Relaxed structures from a DFT study of an ordered monolayer of the alkyne C20H38 (Si-H* + R-C≡CH → Si-CH=CHR*, R = octadecyl) on Si(111), with one H on each top Si atom

They can include metastable forms, forms that only their symmetry keeps from distorting, and reference structures, such as a clean host or a free molecule. Many lattices were held, and may come from another functional. Learned potentials proposed many of the starting structures, and made any amorphous part.

A slab (40 C, 86 H and 30 Si atoms), relaxed in rev-vdW-DF2 with the first 15 atoms held:
156
Lattice="-7.6874 6.6574 0 -5.7655 -3.3287 0 0 0 54" pbc="T T F"
H -3.844 -2.219 1
H -9.609 1.11 1
H -5.766 1.11 1
H -1.922 1.11 1
H -7.687 4.438 1
Si -3.844 -2.219 2.496
Si -9.609 1.11 2.496
Si -5.766 1.11 2.496
Si -1.922 1.11 2.496
Si -7.687 4.438 2.496
Si -7.687 0 3.28
Si -3.844 0 3.28
Si 0 0 3.28
Si -9.609 3.329 3.28
Si -5.766 3.329 3.28
Si -7.687 0.001 5.636
Si -3.841 -0.002 5.639
Si -9.606 3.33 5.638
Si -5.765 3.32 5.636
Si -7.697 6.651 5.635
Si -5.764 -1.115 6.417
Si -11.531 2.215 6.402
Si -7.686 2.218 6.444
Si -3.838 2.219 6.434
Si -1.928 -1.114 6.457
Si -11.528 2.252 8.745
Si -5.755 -1.085 8.767
Si -1.923 -1.094 8.83
Si -7.684 2.23 8.809
Si -3.839 2.239 8.794
Si -7.662 4.461 9.549
Si -3.854 -2.203 9.588
Si -9.628 1.135 9.558
Si -5.753 1.128 9.573
Si -1.907 1.14 9.566
H -9.689 1.133 11.066
H -1.898 1.134 11.077
H -7.612 4.466 11.06
C -5.749 0.904 11.427
C -11.686 4.124 11.427
H -12.646 3.663 11.71
H -4.979 0.223 11.83
H -7.513 1.977 11.916
H -9.746 4.624 12.107
C -6.712 1.313 12.273
C -10.716 4.17 12.359
H -8.148 -0.768 12.871
H -6.452 5.371 13.167
C -6.859 0.786 13.665
C -10.796 3.564 13.736
C -8.093 -0.132 13.774
H -9.021 0.473 13.775
H -5.958 0.205 13.923
H -9.894 2.929 13.862
C -12.04 2.722 14.023
H -12.935 3.373 14.088
H -3.591 0.796 14.19
H -6.943 1.603 14.406
H -10.679 4.357 14.503
H -7.639 3.78 14.628
H -7.115 -1.64 14.958
C -8.039 -1.03 15.006
C -3.476 1.37 15.13
H -4.4 1.973 15.233
H -5.276 4.538 15.196
C -6.157 5.203 15.291
C -7.398 4.346 15.55
H -4.764 -1.061 15.565
H -8.272 5.005 15.732
H -7.946 -0.415 15.922
H -8.735 1.96 16.029
H -2.456 -0.226 16.17
H -11.723 2.518 16.169
C -3.356 0.406 16.308
C -4.576 -0.49 16.496
H -6.371 2.711 16.526
H -5.475 0.14 16.648
C -7.243 3.369 16.717
H -5.914 -2.871 16.951
C -8.48 2.505 16.96
H -3.178 0.979 17.238
H -9.35 3.158 17.17
H -4.041 3.429 17.393
H -11.243 4.54 17.487
H -6.996 3.929 17.639
C -4.433 -1.463 17.663
C -5.671 -2.327 17.884
H -7.441 0.848 17.888
H -6.544 -1.672 18.082
C -8.312 1.5 18.1
C -9.548 0.63 18.331
H -8.935 5.269 18.327
H -4.206 -0.9 18.589
H -10.417 1.28 18.555
H -5.1 1.536 18.748
H -12.334 2.674 18.821
H -8.06 2.038 19.034
C -13.201 3.333 19.028
H -2.741 2.289 19.234
C -8.677 5.805 19.26
H -1.854 -0.193 19.475
C -3.61 2.939 19.458
C -4.845 2.068 19.686
H -10.014 3.408 19.696
H -5.716 2.718 19.906
H -5.26 -2.782 19.96
H -6.165 -0.354 20.121
H -7.644 4.143 20.18
H -9.119 0.138 20.397
C -8.511 4.799 20.396
H -3.805 0.403 20.598
C -9.75 3.938 20.631
C -4.674 1.055 20.818
H -10.614 4.594 20.856
C -5.909 0.186 21.054
H -11.071 1.522 21.072
H -6.779 0.838 21.27
H -8.253 5.336 21.33
H -1.447 1.079 21.522
H -8.707 2.272 21.532
H -4.416 1.589 21.753
C -9.573 2.925 21.76
H -4.865 -1.469 21.978
C -10.809 2.061 22.003
C -5.735 -0.817 22.194
H -11.675 2.715 22.223
C -6.966 -1.686 22.443
H -6.356 2.97 22.462
H -7.842 -1.036 22.639
H -9.307 3.458 22.693
H -2.485 -0.779 22.929
H -9.76 0.405 22.92
H -5.476 -0.274 23.123
C -10.63 1.056 23.14
H -0.139 0.031 23.421
C -6.096 3.517 23.388
C -1.025 0.669 23.608
H -6.964 4.17 23.605
C -2.241 -0.222 23.855
H -7.43 1.098 23.869
H -3.124 0.412 24.066
H -10.371 1.598 24.07
H -5.044 1.872 24.31
H -11.216 3.989 24.338
H -6.562 -2.089 24.529
C -5.913 2.52 24.533
C -7.151 1.658 24.777
H -8.85 4.812 24.786
C -9.731 5.444 25.003
H -8.018 2.279 25.059
C -10.953 4.559 25.245
H -4.145 -1.493 25.518
H -5.652 3.071 25.455
H -6.987 0.926 25.585
H -1.796 -0.656 25.925
H -10.778 3.835 26.057

A slab (40 C, 86 H and 30 Si atoms), relaxed in rev-vdW-DF2 with the first 15 atoms held:
156
Lattice="-7.6874 6.6574 0 -5.7655 -3.3287 0 0 0 54" pbc="T T F"
H -3.844 -2.219 1
H -9.609 1.11 1
H -5.766 1.11 1
H -1.922 1.11 1
H -7.687 4.438 1
Si -3.844 -2.219 2.496
Si -9.609 1.11 2.496
Si -5.766 1.11 2.496
Si -1.922 1.11 2.496
Si -7.687 4.438 2.496
Si -7.687 0 3.28
Si -3.844 0 3.28
Si 0 0 3.28
Si -9.609 3.329 3.28
Si -5.766 3.329 3.28
Si -5.766 -3.327 5.636
Si -7.688 -0.004 5.635
Si -3.842 -0.005 5.642
Si -9.612 3.326 5.634
Si -5.765 3.331 5.636
Si -5.767 -1.109 6.439
Si -11.535 2.223 6.436
Si -7.687 2.218 6.417
Si -3.845 2.217 6.429
Si -9.6 5.54 6.433
Si -5.796 -1.116 8.801
Si -11.559 2.221 8.797
Si -7.697 2.226 8.767
Si -3.856 2.215 8.787
Si -9.603 5.537 8.792
Si -3.851 -2.205 9.55
Si -9.62 1.115 9.535
Si -5.782 1.112 9.558
Si -1.952 1.088 9.583
Si -7.688 4.417 9.62
H -9.598 1.121 11.043
H -3.817 -2.162 11.06
H -5.777 1.134 11.069
C -1.917 0.985 11.455
C -7.456 4.213 11.483
H -7.861 -0.279 11.911
H -1.748 -0.012 11.894
H -7.588 3.193 11.881
H -12.567 2.841 11.95
C -7.711 -1.298 12.3
C -6.95 5.143 12.316
H -10.173 1.743 13.035
H -5.299 -1.237 13.191
C -6.459 4.896 13.713
C -7.381 -1.406 13.756
H -10.782 3.191 13.845
H -5.953 0.238 13.91
C -10.782 2.084 13.893
H -6.507 3.816 13.937
C -5.957 -0.866 14.001
H -1.659 0.862 14.062
H -8.104 -0.851 14.385
H -8.103 1.885 14.433
H -7.114 5.406 14.449
H -3.343 -1.036 14.632
H -10.094 0.51 15.204
C -10.111 1.617 15.186
C -5.365 -1.293 15.34
C -8.684 2.15 15.339
H -5.363 -2.399 15.393
H -8.71 3.257 15.368
C -3.941 -0.778 15.53
H -3.95 0.328 15.577
H -5.95 1.963 15.822
H -8.934 5.666 16.031
H -10.717 1.923 16.062
H -6.006 -0.95 16.175
H -7.904 0.518 16.53
C -7.952 1.623 16.576
C -6.538 2.187 16.735
H -10.894 4.213 16.695
C -3.246 -1.34 16.767
H -6.59 3.292 16.796
C -1.834 -0.793 16.951
H -1.876 0.31 17.049
H -3.801 2.051 17.199
H -6.801 5.702 17.413
H -8.543 1.859 17.484
H -3.85 -1.119 17.669
H -5.72 0.546 17.89
C -5.789 1.648 17.957
H -8.714 4.176 18.036
C -4.386 2.235 18.123
H -4.457 3.336 18.217
C -8.786 5.275 18.151
C -7.389 5.861 18.339
H -5.542 -3.027 18.461
H -7.406 -1.227 18.568
H -10.417 2.391 18.785
H -6.381 1.854 18.871
H -9.383 5.443 19.07
H -3.543 0.57 19.221
C -3.623 1.669 19.322
H -6.546 4.17 19.394
C -7.991 -1.065 19.495
C -6.632 5.266 19.524
H -8.069 0.034 19.612
C -11.007 2.538 19.712
H -11.094 3.635 19.839
H -5.24 -1.203 19.938
H -4.21 1.842 20.246
H -8.263 2.405 20.165
H -7.225 5.413 20.449
H -1.374 0.583 20.563
C -7.224 -1.648 20.683
H -10.155 0.85 20.764
C -5.828 -1.052 20.865
C -10.246 1.946 20.896
H -5.91 0.046 20.991
C -8.857 2.551 21.089
H -8.948 3.648 21.215
H -3.073 -1.207 21.323
H -7.811 -1.493 21.61
H -6.11 2.411 21.56
H -10.84 2.088 21.82
H -4.983 -2.741 21.923
C -5.066 -1.644 22.05
H -8.011 0.865 22.149
C -3.671 -1.05 22.243
C -8.101 1.962 22.278
H -3.752 0.047 22.363
C -6.711 2.564 22.479
H -6.799 3.661 22.599
H -8.609 5.444 22.738
H -5.655 -1.495 22.976
H -3.974 2.414 22.956
H -8.7 2.105 23.199
H -10.529 3.921 23.318
C -2.925 -1.639 23.44
H -5.891 0.877 23.557
C -9.22 5.612 23.648
C -5.967 1.976 23.677
H -1.613 0.053 23.756
C -4.569 2.557 23.88
H -4.641 3.652 24.024
H -6.468 5.485 24.17
H -3.528 -1.485 24.356
H -7.576 -0.933 24.352
H -6.565 2.138 24.595
H -8.408 3.938 24.749
H -3.752 0.843 24.91
C -8.489 5.036 24.861
C -3.822 1.936 25.061
C -7.1 5.639 25.061
H -12.927 3.398 25.233
C -8.191 -0.806 25.259
H -8.24 0.275 25.47
H -9.102 5.205 25.766
H -6.579 5.191 25.922
H -4.419 2.077 25.982
H -7.659 -1.289 26.095

A slab (40 C, 86 H and 30 Si atoms), relaxed in rev-vdW-DF2 with the first 15 atoms held:
156
Lattice="-7.6874 6.6574 0 -5.7655 -3.3287 0 0 0 54" pbc="T T F"
H -3.844 -2.219 1
H -9.609 1.11 1
H -5.766 1.11 1
H -1.922 1.11 1
H -7.687 4.438 1
Si -3.844 -2.219 2.496
Si -9.609 1.11 2.496
Si -5.766 1.11 2.496
Si -1.922 1.11 2.496
Si -7.687 4.438 2.496
Si -7.687 0 3.28
Si -3.844 0 3.28
Si 0 0 3.28
Si -9.609 3.329 3.28
Si -5.766 3.329 3.28
Si -7.687 0.001 5.637
Si -3.85 -0.001 5.636
Si 0 0.001 5.634
Si -9.609 3.329 5.636
Si -5.765 3.325 5.639
Si -5.769 -1.112 6.44
Si -1.923 -1.104 6.419
Si -11.53 2.217 6.422
Si -7.689 2.22 6.438
Si -3.837 2.217 6.429
Si -5.774 -1.123 8.803
Si -1.924 -1.101 8.77
Si -11.547 2.201 8.775
Si -7.7 2.217 8.8
Si -3.827 2.209 8.787
Si -5.755 1.115 9.538
Si -11.517 4.423 9.536
Si -9.624 1.096 9.559
Si -1.923 1.098 9.621
Si -7.711 4.435 9.573
H -5.706 1.151 11.046
H -11.469 4.405 11.042
H -9.639 1.087 11.069
C -7.633 4.513 11.439
C -1.844 1.071 11.505
H -5.957 -0.966 11.575
H -7.601 2.436 11.869
H -7.556 5.52 11.882
H -2.555 0.449 12.072
C -6.656 -1.575 12.165
C -7.537 3.459 12.268
H -4.27 -1.338 13.065
H -5.113 3.704 13.1
C -6.35 -1.519 13.631
C -7.183 3.582 13.718
H -12.345 3.775 13.82
C -4.853 -1.794 13.888
H -5.527 2.16 13.854
C -5.69 3.253 13.929
H -6.575 -0.493 13.989
H -7.371 4.619 14.049
H -6.997 -2.205 14.208
H -7.806 2.919 14.348
H -2.283 -1.145 14.468
H -8.885 0.591 14.504
C -4.314 -1.241 15.207
H -4.505 -0.149 15.237
C -5.141 3.787 15.249
H -11.103 1.548 15.296
C -2.813 -1.488 15.38
C -9.407 0.219 15.409
H -3.437 2.459 15.447
H -10.308 4.079 15.441
H -6.789 1.027 15.918
H -7.869 5.983 15.877
H -4.867 -1.67 16.064
H -5.688 3.343 16.103
H -2.407 0.297 16.53
C -2.217 -0.792 16.605
C -8.822 0.898 16.646
H -9.019 1.987 16.589
C -7.323 0.668 16.82
H -8.204 4.541 16.842
C -8.404 5.63 16.781
H -7.12 -0.42 16.877
H -4.709 1.442 17.325
H -11.546 3.08 17.284
H -2.751 -1.127 17.516
H -9.356 0.543 17.549
H -6.084 -2.573 17.944
H -6.936 2.448 17.987
C -7.818 6.323 18.013
C -6.745 1.358 18.053
C -5.249 1.115 18.236
C -12.084 2.751 18.194
H -5.06 0.026 18.319
H -6.131 4.99 18.273
H -2.625 1.893 18.727
H -9.456 3.526 18.682
H -8.357 5.983 18.918
H -7.287 1.015 18.956
H -3.989 -2.111 19.331
H -4.847 2.917 19.364
C -11.493 3.456 19.414
C -4.664 1.827 19.453
C -3.168 1.578 19.64
C -9.995 3.208 19.595
H -2.987 0.488 19.734
H -9.813 2.118 19.685
H -6.308 -0.969 20.134
H -7.364 3.988 20.085
H -12.033 3.132 20.325
H -5.207 1.507 20.363
H -9.586 5.011 20.72
H -8.531 0.056 20.758
C -9.404 3.922 20.811
C -8.349 -1.033 20.854
C -6.854 -1.282 21.045
C -7.907 3.673 20.997
H -6.673 -2.371 21.142
H -7.725 2.584 21.093
H -5.275 4.461 21.507
H -4.227 -0.491 21.56
H -9.945 3.604 21.723
H -3.129 1.982 21.765
H -7.501 5.482 22.114
H -6.453 0.528 22.161
C -7.322 4.393 22.212
C -6.274 -0.562 22.261
C -5.827 4.142 22.413
C -4.78 -0.813 22.463
H -5.648 3.052 22.503
H -4.601 -1.903 22.55
H -8.968 1.584 22.938
H -2.16 -0.047 22.981
H -7.872 4.082 23.121
H -6.826 -0.872 23.169
H -11.195 2.614 23.546
H -4.385 0.984 23.603
C -11.016 1.524 23.638
C -4.205 -0.106 23.69
C -9.523 1.272 23.844
C -2.711 -0.358 23.89
H -9.347 0.182 23.944
H -2.535 -1.447 23.99
H -5.829 -2.907 24.393
H -6.876 2.056 24.374
H -5.804 4.532 24.541
H -4.756 -0.431 24.594
H -2.311 1.449 25.004
H -9.129 3.077 24.963
C -2.126 0.362 25.105
C -8.946 1.99 25.064
C -0.63 0.107 25.285
C -7.452 1.734 25.258
H -7.25 0.66 25.406
H -8.114 5.691 25.438
H -2.672 0.046 26.013
H -9.5 1.673 25.967
H -7.055 2.273 26.132
H -5.989 -2.678 26.152
